Relaxed point defects in TlLa15O24 (R-3)

Each is one defect in a periodic cell, named by the atoms that it adds and removes. Nearby atoms may have rearranged, and its site needn't be the most stable one. Unless it was free, the lattice is the bulk crystal's, which may come from another functional.

One O vacancy (La30O47Tl2, charge +2), relaxed in r2SCAN:
79
Lattice="7.9962 -4.6166 6.5791 -7.9962 -4.6166 6.5791 0 -9.2333 -6.5791" pbc="T T T"
La 2.212 -8.228 -3.098
La -2.007 -7.804 -2.956
O -2.074 -10.143 -2.782
O 0.187 -6.969 -2.669
O 1.893 -10.561 -2.649
O -0.306 -4.511 -0.862
O -3.899 -11.837 -0.839
O 4.257 -11.391 -0.768
O -1.881 -7.893 -0.664
O -0.22 -11.496 -0.644
O 2.081 -8.268 -0.611
La -5.985 -10.682 -0.167
La 1.969 -10.63 -0.159
La -2.213 -10.254 -0.178
La 0.238 -6.793 -0.173
La -0.026 -13.847 0.006
O 2.123 -12.951 0.763
O -4.29 -9.239 0.759
O 2.132 -5.517 0.759
O -6.25 -12.772 1.091
O 0.119 -2.045 1.07
O -1.774 -10.355 2.156
O 1.841 -10.218 2.201
O -0.094 -7.154 2.17
O 5.827 -10.299 2.416
O -3.772 -6.702 2.435
O -3.702 -13.853 2.543
O -0.314 -13.783 2.463
O 4.1 -7.244 2.453
O -2.122 -3.711 2.495
La 1.713 -12.555 3.124
La -3.725 -9.086 3.102
La 1.97 -6.112 3.096
Tl -0.007 -9.24 3.291
La -4.009 -2.325 3.298
La -1.998 -12.369 3.453
La 3.724 -9.393 3.469
La -1.734 -5.93 3.473
La -0.201 -2.427 3.458
O -5.862 -8.36 4.024
O 2.106 -14.773 4.089
O -4.084 -11.241 4.136
O 0.308 -4.703 4.137
O 3.666 -4.657 4.077
O 3.772 -11.776 4.158
O 0.073 -11.322 4.394
O -1.838 -8.274 4.393
O 1.773 -8.135 4.389
O -6.035 -5.622 5.435
O -0.162 -16.457 5.587
O 6.239 -5.515 5.634
O -2.139 -12.937 5.808
O 4.304 -9.204 5.804
O -2.148 -5.532 5.815
La 4.103 -4.502 6.3
La -6.227 -7.949 6.371
Tl -7.8 -4.693 6.44
La -4.008 -11.517 6.581
La 3.978 -11.517 6.596
La -1.745 -15.01 6.682
La -0.216 -11.615 6.755
La 2.204 -8.203 6.751
La -1.976 -7.838 6.757
La 6.005 -7.753 6.774
La -4.212 -4.774 6.776
O 1.867 -10.534 7.195
O -2.079 -10.194 7.241
O 0.205 -6.95 7.226
O 0.296 -13.899 7.404
O -4.21 -7.156 7.447
O 3.918 -6.596 7.424
O -0.225 -11.511 9.291
O 2.068 -8.271 9.258
O -1.876 -7.936 9.271
La 2.003 -10.651 9.669
La -2.201 -10.255 9.701
La 0.212 -6.825 9.699
La 0.001 -13.856 9.86
La -3.994 -6.915 9.852

One O vacancy (La30O47Tl2, charge +1, atomic moments summing to 0.7 μB), loosely relaxed in r2SCAN:
79
Lattice="7.9962 -4.6166 6.5791 -7.9962 -4.6166 6.5791 0 -9.2333 -6.5791" pbc="T T T"
La 2.235 -8.215 -3.095
La -1.997 -7.807 -2.974
O -2.066 -10.144 -2.776
O 1.895 -10.561 -2.655
O 0.194 -6.978 -2.669
O -3.875 -11.826 -0.862
O -0.31 -4.556 -0.886
O 4.271 -11.406 -0.778
O -1.88 -7.892 -0.668
O -0.208 -11.499 -0.62
O 2.094 -8.276 -0.6
La -5.986 -10.647 -0.194
La 1.987 -10.641 -0.17
La -2.203 -10.253 -0.182
La 0.244 -6.81 -0.177
La 1.758 -3.329 -0.196
Tl -7.92 -13.867 0.06
La -4.243 -13.979 0.198
La -1.989 -3.181 0.191
O 2.136 -12.961 0.746
O -4.267 -9.222 0.752
O 2.132 -5.529 0.757
O -6.072 -12.614 1.137
O 0.118 -2.272 1.126
O -1.772 -10.353 2.159
O 1.853 -10.214 2.189
O -0.105 -7.159 2.169
O -0.305 -13.761 2.445
O 5.835 -10.278 2.441
O 4.087 -7.253 2.439
O -3.785 -6.699 2.453
O -2.151 -3.734 2.538
O -3.676 -13.864 2.558
La 0.22 -16.035 3.117
La 1.727 -12.55 3.103
La -3.735 -9.083 3.096
La 1.963 -6.114 3.088
La 5.781 -5.652 3.115
La -7.987 -9.236 3.276
Tl -0.007 -9.24 3.288
La -4.005 -2.326 3.286
La -1.986 -12.371 3.456
La 3.726 -9.392 3.472
La -1.748 -5.932 3.485
La -0.208 -2.45 3.466
O 2.15 -14.744 4.033
O -5.86 -8.347 4.02
O -4.069 -11.231 4.144
O 0.301 -4.723 4.146
O 3.639 -4.645 4.058
O 3.776 -11.771 4.159
O 0.086 -11.315 4.39
O -1.849 -8.279 4.393
O 1.769 -8.137 4.387
O -0.128 -16.237 5.497
O 6.093 -5.738 5.515
O -6.12 -5.588 5.5
O -2.137 -12.927 5.808
O 4.286 -9.231 5.806
O -2.158 -5.526 5.82
La 4.133 -4.539 6.281
La -4.004 -11.514 6.581
La 3.974 -11.521 6.609
La -0.024 -4.62 6.581
La -1.735 -15.005 6.679
La -0.208 -11.608 6.757
La 2.204 -8.207 6.755
La -1.987 -7.828 6.758
O 1.867 -10.533 7.211
O -2.077 -10.189 7.212
O 0.201 -6.956 7.199
O 0.301 -13.872 7.417
O -4.215 -7.147 7.446
O 3.902 -6.609 7.43
O -0.22 -11.504 9.276
O 2.062 -8.274 9.258
O -1.871 -7.937 9.266
La 1.986 -10.635 9.706
La -3.988 -6.919 9.849

One La vacancy (La29O48Tl2, charge -3), loosely relaxed in r2SCAN:
79
Lattice="7.9962 -4.6166 6.5791 -7.9962 -4.6166 6.5791 0 -9.2333 -6.5791" pbc="T T T"
La 0 -4.62 -3.288
La -0.214 -11.641 -3.068
La 2.217 -8.226 -3.104
O 1.902 -10.541 -2.706
O -2.145 -10.147 -2.712
O 0.192 -6.964 -2.682
O 4.302 -11.296 -0.903
O -0.319 -4.553 -0.85
O -3.929 -11.853 -0.838
O -0.156 -11.141 -0.714
O 2.094 -8.292 -0.61
O -1.884 -7.9 -0.63
La 4.264 -13.684 -0.174
La -5.99 -10.696 -0.191
La -2.194 -10.272 -0.187
La 0.23 -6.85 -0.185
La 1.705 -3.32 -0.152
La 1.988 -10.694 -0.143
La -3.998 -6.925 0.001
La 3.994 -6.928 -0.001
Tl -0.002 -0.002 -0.001
O 2.14 -5.541 0.724
O -4.32 -9.23 0.782
O 2.528 -12.752 0.997
O 6.178 -12.867 1.099
O -6.245 -12.716 1.122
O 0.06 -2.055 1.106
O -0.063 -7.233 2.148
O -1.824 -10.39 2.172
O 1.796 -10.165 2.215
O 4.114 -7.251 2.428
O -3.743 -6.718 2.411
O -3.716 -13.832 2.528
O 5.843 -10.127 2.509
O -2.196 -3.702 2.499
O -0.327 -13.848 2.908
La 1.698 -12.589 3.101
La -3.706 -9.082 3.104
La 1.99 -6.061 3.1
La -5.963 -6.036 3.124
Tl 0 -9.235 3.29
La -3.998 -2.309 3.287
La 3.997 -2.31 3.292
La -1.993 -12.41 3.479
La 5.958 -12.433 3.453
La 3.707 -9.387 3.471
La -1.698 -5.882 3.472
O 0.326 -4.622 3.672
O 2.194 -14.769 4.082
O -5.843 -8.342 4.068
O 3.713 -4.64 4.051
O 3.74 -11.749 4.169
O -4.113 -11.217 4.15
O 0.063 -11.239 4.43
O -1.797 -8.304 4.363
O 1.825 -8.081 4.407
O -0.061 -16.414 5.473
O 6.242 -5.756 5.459
O -6.18 -5.604 5.48
O -2.53 -5.717 5.577
O 4.317 -9.237 5.794
O -2.141 -12.929 5.857
La -1.71 -15.153 6.729
La -1.989 -7.775 6.721
La -0.233 -11.614 6.765
La 2.19 -8.198 6.766
La 5.987 -7.773 6.776
La -4.263 -4.782 6.751
O 1.883 -10.569 7.208
O -2.102 -10.179 7.19
O 0.154 -7.325 7.292
O 0.313 -13.914 7.429
O 3.923 -6.614 7.412
O -4.306 -7.172 7.483
O -0.195 -11.51 9.262
O 2.144 -8.321 9.291
O -1.906 -7.927 9.285
La 0.21 -6.83 9.647
La -2.215 -10.241 9.686

One La vacancy (La29O48Tl2, charge -2, atomic moments summing to 0.9 μB), loosely relaxed in r2SCAN:
79
Lattice="7.9962 -4.6166 6.5791 -7.9962 -4.6166 6.5791 0 -9.2333 -6.5791" pbc="T T T"
La -0.001 -4.62 -3.291
La -0.212 -11.636 -3.092
La 2.209 -8.232 -3.12
O 1.906 -10.545 -2.683
O -2.145 -10.147 -2.705
O 0.194 -6.963 -2.667
O 4.301 -11.289 -0.908
O -3.915 -11.863 -0.831
O -0.314 -4.555 -0.85
O -0.16 -11.166 -0.731
O 2.091 -8.291 -0.612
O -1.88 -7.897 -0.629
La 4.288 -13.68 -0.167
La -5.988 -10.706 -0.193
La 1.974 -10.684 -0.166
La -2.196 -10.268 -0.184
La 0.232 -6.853 -0.209
La 1.706 -3.323 -0.157
La -3.999 -6.926 0
La 3.996 -6.927 0
O 2.126 -5.555 0.728
O -4.323 -9.236 0.787
O 2.578 -12.69 1.036
O 6.194 -12.864 1.097
O -6.237 -12.709 1.122
O 0.058 -2.045 1.097
O -1.841 -10.398 2.181
O 1.709 -10.157 2.249
O -0.053 -7.308 2.166
O 4.122 -7.25 2.431
O -3.747 -6.736 2.411
O -3.712 -13.834 2.514
O 5.84 -10.127 2.516
O -2.199 -3.699 2.502
O -0.315 -13.831 2.962
La 1.711 -12.605 3.12
La -3.726 -9.094 3.079
La 2.019 -6.057 3.104
La -5.968 -6.031 3.125
Tl -0.001 -9.234 3.291
La -3.999 -2.309 3.289
La 3.996 -2.311 3.289
La -2.022 -12.411 3.471
La 5.963 -12.438 3.451
La 3.723 -9.376 3.5
La -1.714 -5.863 3.458
O 0.313 -4.639 3.618
O 2.197 -14.77 4.079
O -4.123 -11.22 4.149
O -5.842 -8.341 4.063
O 3.71 -4.638 4.065
O 3.744 -11.733 4.169
O -1.712 -8.311 4.33
O 0.051 -11.162 4.412
O 1.841 -8.069 4.399
O -0.06 -16.423 5.481
O -2.581 -5.78 5.543
O 6.234 -5.762 5.457
O -6.195 -5.607 5.48
O -2.127 -12.914 5.85
O 4.32 -9.231 5.792
Tl 7.995 -4.618 6.577
La -1.71 -15.148 6.737
La -1.972 -7.787 6.745
La -4.29 -4.787 6.747
La -0.234 -11.615 6.786
La 2.193 -8.201 6.767
La 5.987 -7.765 6.775
O 1.879 -10.573 7.207
O -2.094 -10.18 7.19
O 0.159 -7.301 7.309
O 0.311 -13.914 7.425
O 3.913 -6.607 7.408
O -4.302 -7.182 7.483
O -0.198 -11.51 9.245
O 2.143 -8.322 9.285
O -1.909 -7.925 9.261
La -2.21 -10.238 9.698
La 0.21 -6.834 9.668

One Tl vacancy (La30O48Tl, charge -3), loosely relaxed in r2SCAN:
79
Lattice="7.9962 -4.6166 6.5791 -7.9962 -4.6166 6.5791 0 -9.2333 -6.5791" pbc="T T T"
La 3.996 -11.54 -3.289
O 1.843 -10.54 -2.69
O -2.059 -10.177 -2.688
O 0.209 -6.981 -2.689
O -3.866 -11.832 -0.906
O 4.181 -11.278 -0.899
O -0.323 -4.588 -0.903
O -0.209 -11.507 -0.592
O 2.071 -8.274 -0.592
O -1.869 -7.916 -0.592
La 1.99 -10.64 -0.21
La -2.219 -10.258 -0.206
La 0.219 -6.801 -0.209
La -4.256 -13.942 0.208
La 6.211 -10.562 0.203
La -1.955 -3.188 0.205
O 2.126 -12.938 0.733
O -4.276 -9.218 0.73
O 2.146 -5.54 0.733
O 5.677 -12.689 1.209
O -5.841 -12.43 1.21
O 0.152 -2.584 1.209
O -1.753 -10.368 2.171
O 1.858 -10.183 2.171
O -0.108 -7.152 2.17
O -0.289 -13.729 2.414
O 4.037 -7.236 2.414
O -3.749 -6.735 2.417
O -3.628 -13.873 2.616
O 5.83 -10.055 2.612
O -2.205 -3.773 2.612
La 0.22 -16.009 3.119
La 1.76 -12.529 3.07
La -3.736 -9.114 3.067
La 1.97 -6.061 3.071
La -5.982 -6.04 3.118
La 5.755 -5.654 3.125
Tl -0.002 -9.234 3.285
La 7.994 -9.236 3.288
La -5.755 -12.814 3.452
La -1.971 -12.406 3.506
La 5.977 -12.424 3.455
La 3.734 -9.354 3.505
La -1.76 -5.938 3.505
La -0.227 -2.46 3.453
O 2.201 -14.696 3.965
O -5.833 -8.411 3.959
O 3.626 -4.594 3.958
O 3.745 -11.731 4.159
O -4.039 -11.231 4.158
O 0.288 -4.737 4.158
O 0.107 -11.315 4.403
O -1.861 -8.285 4.402
O 1.75 -8.102 4.4
O -0.152 -15.882 5.366
O 5.836 -6.041 5.367
O -5.679 -5.778 5.366
O -2.149 -12.929 5.843
O 4.273 -9.246 5.843
O -2.129 -5.527 5.842
La 1.954 -15.28 6.377
La -6.216 -7.908 6.369
La 4.255 -4.522 6.365
La -4.001 -11.542 6.574
La 3.997 -11.54 6.578
La -0.001 -4.616 6.575
La -0.226 -11.662 6.782
La 2.21 -8.213 6.778
La -1.995 -7.828 6.782
O 1.865 -10.553 7.165
O -2.079 -10.193 7.169
O 0.205 -6.958 7.165
O 0.318 -13.878 7.477
O -4.187 -7.187 7.476
O 3.858 -6.636 7.473
O -0.213 -11.49 9.263
O 2.057 -8.287 9.262
O -1.85 -7.926 9.263
La 3.999 -6.923 9.863

One Tl vacancy (La30O48Tl, charge -2, atomic moments summing to 0.9 μB), relaxed in r2SCAN:
79
Lattice="7.9962 -4.6166 6.5791 -7.9962 -4.6166 6.5791 0 -9.2333 -6.5791" pbc="T T T"
O 1.843 -10.54 -2.691
O -2.059 -10.177 -2.692
O 0.207 -6.981 -2.693
O -3.863 -11.837 -0.902
O 4.182 -11.276 -0.897
O -0.324 -4.586 -0.901
O -0.205 -11.509 -0.598
O 2.068 -8.269 -0.598
O -1.872 -7.919 -0.602
La 1.991 -10.632 -0.204
La -2.213 -10.259 -0.204
La 0.213 -6.806 -0.205
La 3.995 -6.926 -0.005
La -4.247 -13.956 0.19
La 6.209 -10.553 0.197
La -1.966 -3.194 0.199
O 2.13 -12.937 0.735
O -4.275 -9.223 0.731
O 2.141 -5.537 0.735
O 5.703 -12.703 1.202
O -5.844 -12.435 1.205
O 0.149 -2.568 1.203
O -1.756 -10.371 2.174
O 1.855 -10.185 2.175
O -0.107 -7.151 2.172
O -0.291 -13.729 2.415
O 4.039 -7.233 2.413
O -3.749 -6.735 2.416
O -3.643 -13.876 2.59
O 5.829 -10.061 2.594
O -2.2 -3.767 2.591
La 0.218 -16.007 3.115
La 1.758 -12.529 3.074
La -3.737 -9.111 3.071
La 1.973 -6.066 3.07
La -5.976 -6.039 3.113
La 5.759 -5.655 3.111
Tl -0.002 -9.234 3.286
La 7.994 -9.235 3.289
La 3.996 -2.308 3.289
La -5.76 -12.813 3.466
La -1.978 -12.404 3.501
La 5.973 -12.425 3.46
La 3.732 -9.355 3.503
La -1.758 -5.94 3.501
La -0.224 -2.459 3.46
O 2.198 -14.702 3.985
O -5.833 -8.404 3.979
O 3.639 -4.592 3.982
O 3.746 -11.731 4.158
O -4.041 -11.234 4.158
O 0.29 -4.738 4.157
O 0.104 -11.318 4.4
O -1.859 -8.284 4.397
O 1.752 -8.097 4.4
O -0.15 -15.899 5.373
O 5.84 -6.034 5.371
O -5.707 -5.764 5.372
O -2.142 -12.931 5.838
O 4.271 -9.242 5.843
O -2.132 -5.529 5.839
La 1.962 -15.272 6.38
La -6.213 -7.916 6.377
La 4.245 -4.509 6.383
La 3.996 -11.541 6.577
La -0.001 -4.616 6.575
La -0.217 -11.658 6.777
La 2.207 -8.208 6.778
La -1.995 -7.835 6.775
O 1.869 -10.547 7.176
O -2.075 -10.199 7.174
O 0.201 -6.957 7.173
O 0.319 -13.879 7.476
O -4.187 -7.19 7.473
O 3.858 -6.63 7.474
O -0.21 -11.488 9.267
O 2.056 -8.287 9.266
O -1.849 -7.927 9.264
La 3.998 -6.924 9.865

One interstitial O atom (La30O49Tl2, charge -2), loosely relaxed in r2SCAN:
81
Lattice="7.9962 -4.6166 6.5791 -7.9962 -4.6166 6.5791 0 -9.2333 -6.5791" pbc="T T T"
La -0.249 -11.641 -3.138
La 2.189 -8.208 -3.132
O 1.85 -10.526 -2.709
O -2.096 -10.192 -2.655
O 0.19 -6.955 -2.692
O 4.185 -11.348 -0.881
O -0.316 -4.549 -0.865
O -3.918 -11.841 -0.819
O -0.194 -11.541 -0.654
O 2.057 -8.271 -0.628
O -1.877 -7.918 -0.621
La 1.963 -10.645 -0.19
La -2.197 -10.265 -0.188
La 0.226 -6.807 -0.161
La 1.723 -3.323 -0.21
La 3.96 -6.926 0.013
La 6.216 -10.608 0.161
O -4.305 -9.243 0.746
O 2.138 -5.508 0.702
O 2.175 -12.843 0.842
O 6.168 -12.92 1.102
O -6.235 -12.724 1.091
O 0.074 -2.104 1.07
O 1.826 -10.227 2.144
O -1.783 -10.359 2.174
O -0.113 -7.161 2.182
O -0.301 -13.797 2.423
O -3.815 -6.699 2.413
O -3.724 -13.807 2.478
O 5.818 -10.172 2.493
O 4.067 -7.256 2.455
O -2.168 -3.737 2.521
La 1.704 -12.546 3.098
La -3.765 -9.086 3.083
La -3.998 -16.133 3.26
Tl -0.041 -9.26 3.253
La 7.953 -9.239 3.272
La 1.977 -6.092 3.292
La -4.005 -2.337 3.3
La 5.99 -12.463 3.446
La -1.772 -5.924 3.448
La -2.006 -12.418 3.451
La 3.695 -9.406 3.455
O 3.758 -4.528 3.823
O -5.877 -8.333 4.016
O 0.196 -4.636 3.968
O 2.127 -14.756 4.063
O 3.762 -11.775 4.134
O -4.099 -11.238 4.121
O 1.681 -8.33 4.332
O 0.03 -11.36 4.372
O -1.915 -8.275 4.363
O 6.166 -5.769 5.43
O -6.196 -5.564 5.445
O -0.106 -16.385 5.458
O 2.127 -5.88 5.66
O -2.173 -12.996 5.79
O 4.284 -9.201 5.779
O -2.159 -5.546 5.771
La 4.05 -4.603 6.267
La 1.972 -15.313 6.383
La 0.203 -4.76 6.459
La 3.964 -11.519 6.56
Tl 7.942 -4.629 6.566
La -0.246 -11.671 6.729
La 2.204 -8.036 6.675
La -2.035 -7.833 6.727
La -4.27 -4.764 6.732
La 5.985 -7.773 6.769
O 1.841 -10.598 7.165
O -2.104 -10.214 7.168
O 0.084 -7.074 7.256
O 0.275 -13.956 7.418
O -4.259 -7.12 7.391
O 4.054 -6.63 7.569
O -0.225 -11.523 9.219
O 2.064 -8.266 9.233
O -1.888 -7.899 9.233
La 1.954 -10.623 9.633
La -2.238 -10.235 9.655
La 0.197 -6.819 9.674

One interstitial O atom (La30O49Tl2, charge -1, atomic moments summing to 0.9 μB), loosely relaxed in r2SCAN:
81
Lattice="7.9962 -4.6166 6.5791 -7.9962 -4.6166 6.5791 0 -9.2333 -6.5791" pbc="T T T"
La -4.003 -11.548 -3.267
La -0.243 -11.649 -3.133
La 2.196 -8.21 -3.14
O 1.85 -10.528 -2.682
O -2.084 -10.191 -2.654
O 0.177 -6.969 -2.702
O 4.186 -11.358 -0.872
O -0.324 -4.543 -0.865
O -3.916 -11.842 -0.815
O -0.192 -11.552 -0.64
O 2.049 -8.279 -0.636
O -1.882 -7.921 -0.634
La -6.022 -10.701 -0.19
La 1.965 -10.648 -0.186
La -2.198 -10.264 -0.19
La 0.215 -6.808 -0.18
La 1.716 -3.32 -0.205
La 3.971 -6.945 -0.009
La 6.209 -10.591 0.167
O -4.306 -9.246 0.746
O 2.142 -5.51 0.713
O 2.168 -12.888 0.805
O 6.102 -12.931 1.075
O -6.248 -12.74 1.084
O 0.067 -2.088 1.073
O -1.782 -10.352 2.168
O 1.813 -10.172 2.191
O -0.101 -7.156 2.165
O -0.299 -13.792 2.409
O 4.061 -7.252 2.448
O -3.81 -6.698 2.421
O -3.718 -13.812 2.482
O 5.801 -10.16 2.505
O -2.17 -3.73 2.529
La 1.705 -12.548 3.089
La -3.765 -9.087 3.078
Tl -0.072 -9.25 3.244
La 1.991 -6.046 3.174
La -3.999 -16.134 3.259
La 7.96 -9.241 3.27
La 5.974 -12.466 3.442
La -2.004 -12.409 3.441
La -1.754 -5.923 3.442
La 3.719 -9.392 3.478
O 3.746 -4.533 3.846
O -5.872 -8.331 4.026
O 0.221 -4.641 3.971
O 2.111 -14.739 4.071
O 3.755 -11.766 4.125
O -4.095 -11.237 4.117
O 0.045 -11.348 4.364
O -1.899 -8.275 4.358
O 1.649 -8.217 4.355
O 6.15 -5.77 5.435
O -0.117 -16.39 5.469
O -6.182 -5.577 5.452
O 2.125 -6.012 5.591
O -2.158 -12.996 5.774
O 4.271 -9.198 5.796
O -2.141 -5.545 5.776
La 4.102 -4.579 6.276
La 0.162 -4.763 6.46
La 3.973 -11.537 6.56
Tl 7.943 -4.627 6.56
La -0.24 -11.668 6.727
La -2.014 -7.84 6.733
La -4.265 -4.767 6.742
La 2.226 -8.099 6.767
La 5.986 -7.773 6.784
O 1.848 -10.567 7.169
O -2.102 -10.219 7.164
O 0.105 -7.071 7.269
O 0.272 -13.957 7.412
O -4.251 -7.131 7.384
O 4.027 -6.618 7.564
O -0.225 -11.524 9.218
O 2.072 -8.27 9.246
O -1.888 -7.903 9.235
La -2.232 -10.236 9.649
La 1.952 -10.633 9.652
La 0.194 -6.822 9.678

One interstitial La atom (La31O48Tl2, charge +3), loosely relaxed in r2SCAN:
81
Lattice="7.9962 -4.6166 6.5791 -7.9962 -4.6166 6.5791 0 -9.2333 -6.5791" pbc="T T T"
La 0.003 -9.238 -4.716
La -3.979 -11.53 -3.282
La 3.981 -11.534 -3.284
La 0.005 -4.636 -3.284
O 1.716 -10.432 -2.854
O -1.893 -10.122 -2.856
O 0.183 -7.15 -2.853
O 4.172 -11.287 -0.851
O -3.859 -11.819 -0.848
O -0.304 -4.601 -0.85
O -0.21 -11.549 -0.593
O 2.114 -8.263 -0.594
O -1.893 -7.893 -0.595
La 4.206 -13.683 -0.164
La -5.95 -10.651 -0.166
La 1.958 -10.623 -0.15
La -2.177 -10.234 -0.151
La 1.75 -3.37 -0.164
La 0.229 -6.851 -0.149
La -0.004 -13.877 0.063
La -4.012 -6.908 0.062
La 4.028 -6.923 0.064
La -4.188 -13.968 0.242
La 6.195 -10.498 0.242
La -1.999 -3.242 0.241
O 2.162 -12.931 0.775
O -4.278 -9.256 0.776
O 2.124 -5.518 0.775
O 6.065 -12.822 1.184
O -6.135 -12.693 1.182
O 0.075 -2.197 1.186
O -1.749 -10.348 2.173
O 1.84 -10.191 2.174
O -0.084 -7.172 2.175
O -0.279 -13.734 2.464
O 4.039 -7.228 2.465
O -3.753 -6.741 2.465
O -3.635 -13.821 2.565
O 5.794 -10.091 2.567
O -2.152 -3.792 2.567
La 0.248 -15.959 3.05
La 5.703 -5.662 3.049
La 1.733 -12.512 3.119
La -3.703 -9.096 3.123
La -5.944 -6.085 3.051
La 1.976 -6.094 3.121
Tl 0.002 -9.235 3.304
La -1.924 -12.363 3.525
La 3.674 -9.338 3.527
La -1.742 -6.005 3.525
La -5.557 -12.722 3.617
La 5.803 -12.306 3.617
La -0.237 -2.679 3.618
O 2.171 -14.727 4.065
O -5.841 -8.366 4.067
O 3.677 -4.608 4.066
O 3.667 -11.695 4.239
O -3.961 -11.179 4.24
O 0.301 -4.832 4.24
O 0.101 -11.302 4.43
O -1.842 -8.286 4.432
O 1.749 -8.111 4.431
O -0.096 -16.369 5.466
O 6.235 -5.751 5.466
O -6.13 -5.582 5.467
O -2.121 -12.953 5.864
O 4.283 -9.217 5.866
O -2.153 -5.538 5.865
La -0.217 -11.657 6.782
La 2.211 -8.212 6.781
La -1.988 -7.834 6.784
O 1.87 -10.548 7.241
O -2.069 -10.196 7.241
O 0.206 -6.962 7.241
O 0.291 -13.958 7.438
O -4.234 -7.125 7.439
O 3.95 -6.623 7.44
O -0.203 -11.491 9.331
O 2.06 -8.285 9.334
O -1.849 -7.928 9.336
Tl 0.004 -9.231 11.89

One interstitial La atom (La31O48Tl2, charge +2, atomic moments summing to 0.9 μB), loosely relaxed in r2SCAN:
81
Lattice="7.9962 -4.6166 6.5791 -7.9962 -4.6166 6.5791 0 -9.2333 -6.5791" pbc="T T T"
La 0.002 -9.235 -5.784
La -3.982 -11.531 -3.252
La 3.983 -11.539 -3.251
La 0.009 -4.638 -3.25
O 1.831 -10.526 -2.696
O -2.03 -10.173 -2.696
O 0.205 -7.009 -2.698
O -3.894 -11.839 -0.828
O 4.208 -11.308 -0.829
O -0.303 -4.558 -0.829
O -0.197 -11.513 -0.574
O 2.075 -8.27 -0.575
O -1.87 -7.923 -0.576
La 4.217 -13.698 -0.146
La -5.971 -10.654 -0.145
La 1.984 -10.625 -0.143
La -2.19 -10.255 -0.143
La 0.217 -6.826 -0.145
La 1.762 -3.355 -0.143
La 0.012 -13.832 0.026
La -3.983 -6.945 0.027
La 3.978 -6.932 0.023
La -4.196 -13.973 0.251
La 6.207 -10.502 0.252
La -2.002 -3.23 0.252
O 2.154 -12.925 0.794
O -4.269 -9.255 0.795
O 2.122 -5.527 0.797
O 6.001 -12.803 1.22
O -6.087 -12.646 1.22
O 0.095 -2.256 1.221
O -1.746 -10.36 2.22
O 1.85 -10.187 2.22
O -0.097 -7.16 2.219
O -0.293 -13.668 2.445
O 3.99 -7.273 2.445
O -3.688 -6.761 2.446
O -3.645 -13.861 2.587
O 5.832 -10.079 2.589
O -2.178 -3.764 2.589
La 0.246 -15.83 3.059
La 1.746 -12.476 3.134
La -3.676 -9.124 3.134
La -5.831 -6.147 3.06
La 1.935 -6.105 3.135
La 5.594 -5.726 3.061
Tl 0.003 -9.234 3.346
La -1.976 -12.375 3.54
La 3.709 -9.376 3.541
La -1.726 -5.953 3.54
La -5.696 -12.803 3.577
La 5.939 -12.385 3.575
La -0.238 -2.516 3.577
O 2.127 -14.704 4.076
O -5.795 -8.339 4.077
O 3.675 -4.661 4.075
O 3.744 -11.736 4.207
O -4.035 -11.226 4.204
O 0.296 -4.742 4.207
O 0.093 -11.302 4.471
O -1.834 -8.28 4.472
O 1.748 -8.121 4.473
O -0.069 -16.444 5.626
O 6.282 -5.691 5.628
O -6.205 -5.57 5.627
O -2.129 -12.944 5.876
O 4.281 -9.23 5.878
O -2.142 -5.534 5.877
La -0.23 -11.653 6.812
La 2.214 -8.228 6.814
La -1.974 -7.824 6.811
O 1.897 -10.587 7.28
O -2.117 -10.2 7.28
O 0.226 -6.918 7.279
O 0.298 -13.921 7.46
O -4.203 -7.148 7.459
O 3.913 -6.636 7.458
O -0.206 -11.475 9.359
O 2.048 -8.296 9.361
O -1.834 -7.933 9.359
Tl 0.003 -9.236 11.007

One interstitial Tl atom (La30O48Tl3, charge +3), loosely relaxed in r2SCAN:
81
Lattice="7.9962 -4.6166 6.5791 -7.9962 -4.6166 6.5791 0 -9.2333 -6.5791" pbc="T T T"
Tl -0.001 -9.237 -4.798
La -3.996 -11.542 -3.273
La 3.998 -11.544 -3.276
La 0.004 -4.619 -3.276
O 1.763 -10.468 -2.81
O -1.942 -10.146 -2.813
O 0.188 -7.091 -2.806
O -3.895 -11.831 -0.816
O 4.202 -11.315 -0.82
O -0.294 -4.56 -0.819
O -0.204 -11.526 -0.587
O 2.091 -8.268 -0.589
O -1.877 -7.911 -0.59
La 4.201 -13.7 -0.174
La -5.961 -10.641 -0.178
La 1.769 -3.366 -0.174
La 1.968 -10.623 -0.127
La -2.183 -10.24 -0.125
La 0.226 -6.84 -0.126
La -0.007 -13.863 0.042
La -4.001 -6.918 0.042
La 4.014 -6.927 0.043
La -4.195 -13.996 0.242
La 6.226 -10.489 0.24
La -2.02 -3.221 0.244
O 2.167 -12.937 0.777
O -4.288 -9.262 0.777
O 2.125 -5.505 0.777
O 6.136 -12.874 1.188
O -6.218 -12.729 1.19
O 0.087 -2.102 1.186
O -1.759 -10.352 2.184
O 1.845 -10.199 2.183
O -0.081 -7.16 2.185
O -0.284 -13.741 2.457
O 4.051 -7.23 2.458
O -3.758 -6.733 2.459
O -3.656 -13.83 2.552
O 5.814 -10.107 2.552
O -2.147 -3.768 2.556
La 0.239 -15.97 3.042
La -5.95 -6.073 3.039
La 5.715 -5.658 3.04
La 1.731 -12.512 3.124
La -3.702 -9.093 3.123
La 1.981 -6.097 3.123
Tl 0.001 -9.233 3.318
La -1.945 -12.371 3.514
La 3.69 -9.354 3.514
La -1.739 -5.983 3.513
La -5.636 -12.764 3.603
La 5.876 -12.353 3.602
La -0.234 -2.593 3.605
O 2.157 -14.731 4.079
O -5.835 -8.352 4.081
O 3.683 -4.618 4.082
O 3.699 -11.715 4.216
O -3.994 -11.197 4.216
O 0.302 -4.797 4.217
O 0.091 -11.301 4.42
O -1.838 -8.278 4.424
O 1.754 -8.118 4.422
O -0.097 -16.355 5.447
O 6.216 -5.763 5.447
O -6.108 -5.589 5.446
O -2.119 -12.963 5.858
O 4.294 -9.211 5.859
O -2.166 -5.534 5.857
La -0.212 -11.651 6.765
La 2.203 -8.216 6.766
La -1.981 -7.839 6.769
O 1.878 -10.552 7.223
O -2.072 -10.201 7.221
O 0.205 -6.954 7.223
O 0.301 -13.95 7.44
O -4.229 -7.134 7.44
O 3.936 -6.621 7.442
O -0.204 -11.499 9.306
O 2.067 -8.278 9.309
O -1.857 -7.921 9.308
Tl 0.004 -9.238 12.029
